Relaxed surfaces of In3BiTe (P3m1)

Miller indices refer to the conventional cell with roughly a = 4.5 Å, c = 9.4 Å. A slab's termination, or an adsorbate's site, needn't be the most stable one. Unless it was free, the lattice is the bulk crystal's, which may come from another functional.

A (0001) slab (1 Bi, 3 In and 1 Te atoms), relaxed in RPBE with the first 2 atoms held:
5
Lattice="4.6661 0 0 -2.333 4.0409 0 0 0 22.3074" pbc="T T F"
Bi 0 2.694 9.434
In 0 0 10.769
In 0 0 7.38
In 0 0 13.659
Te 2.333 1.347 14.902

A (0001) slab (1 Bi, 3 In and 1 Te atoms), relaxed in RPBE with the first 3 atoms held:
5
Lattice="4.6661 0 0 -2.333 4.0409 0 0 0 22.3074" pbc="T T F"
Te 2.333 1.347 6.156
In 0 0 7.398
In 0 0 10.288
Bi 0 2.694 11.737
In 0 0 13.725

A (0001) slab with H added as an adsorbate (3 Bi, 1 H, 9 In and 3 Te atoms), relaxed in RPBE with the first 9 atoms held:
16
Lattice="0 8.0818 0 -6.9991 4.0409 0 0 0 22.3074" pbc="T T F"
Te -2.333 1.347 6.156
Te -4.666 5.388 6.156
Te 0 5.388 6.156
In 0 0 7.398
In -2.333 4.041 7.398
In -4.666 8.082 7.398
In 0 0 10.288
In -2.333 4.041 10.288
In -4.666 8.082 10.288
Bi -0.029 2.71 11.645
Bi -2.304 6.751 11.645
Bi -4.666 10.743 11.645
In -6.575 4.286 13.806
In -2.757 4.286 13.806
In -4.666 7.592 13.806
H -4.666 5.388 14.089

A (0001) slab with H added as an adsorbate (3 Bi, 1 H, 9 In and 3 Te atoms), relaxed in RPBE with the first 9 atoms held:
16
Lattice="0 8.0818 0 -6.9991 4.0409 0 0 0 22.3074" pbc="T T F"
In 0 0 6.13
In -2.333 4.041 6.13
In -4.666 8.082 6.13
Bi -4.666 2.694 8.184
Bi 0 2.694 8.184
Bi -2.333 6.735 8.184
In 0 0 9.519
In -2.333 4.041 9.519
In -4.666 8.082 9.519
H -0.005 0.019 11.415
In -2.336 4.044 12.474
In -4.664 8.087 12.474
In -0.002 0.008 13.303
Te -0.001 5.25 13.946
Te -2.463 1.426 13.956
Te -4.54 5.467 13.953

A (0001) slab with H added as an adsorbate (3 Bi, 1 H, 9 In and 3 Te atoms), relaxed in RPBE with the first 9 atoms held:
16
Lattice="0 8.0818 0 -6.9991 4.0409 0 0 0 22.3074" pbc="T T F"
In 0 0 6.13
In -2.333 4.041 6.13
In -4.666 8.082 6.13
Bi -4.666 2.694 8.184
Bi 0 2.694 8.184
Bi -2.333 6.735 8.184
In 0 0 9.519
In -2.333 4.041 9.519
In -4.666 8.082 9.519
In 0.001 0.313 12.429
In -2.604 3.883 12.429
In -4.396 7.924 12.429
Te -6.998 9.428 13.345
Te -4.666 5.389 13.931
Te -2.335 9.427 13.93
H -6.99 9.423 15.028

A (0001) slab (3 Bi, 9 In and 3 Te atoms), relaxed in RPBE with the first 9 atoms held:
15
Lattice="0 8.0818 0 -6.9991 4.0409 0 0 0 22.3074" pbc="T T F"
Te -2.333 1.347 6.156
Te -4.666 5.388 6.156
Te 0 5.388 6.156
In 0 0 7.398
In -2.333 4.041 7.398
In -4.666 8.082 7.398
In 0 0 10.288
In -2.333 4.041 10.288
In -4.666 8.082 10.288
Bi -4.666 2.694 11.741
Bi 0 2.694 11.741
Bi -2.333 6.735 11.741
In -2.322 4.034 13.72
In -4.666 8.095 13.72
In -0.011 8.075 13.72
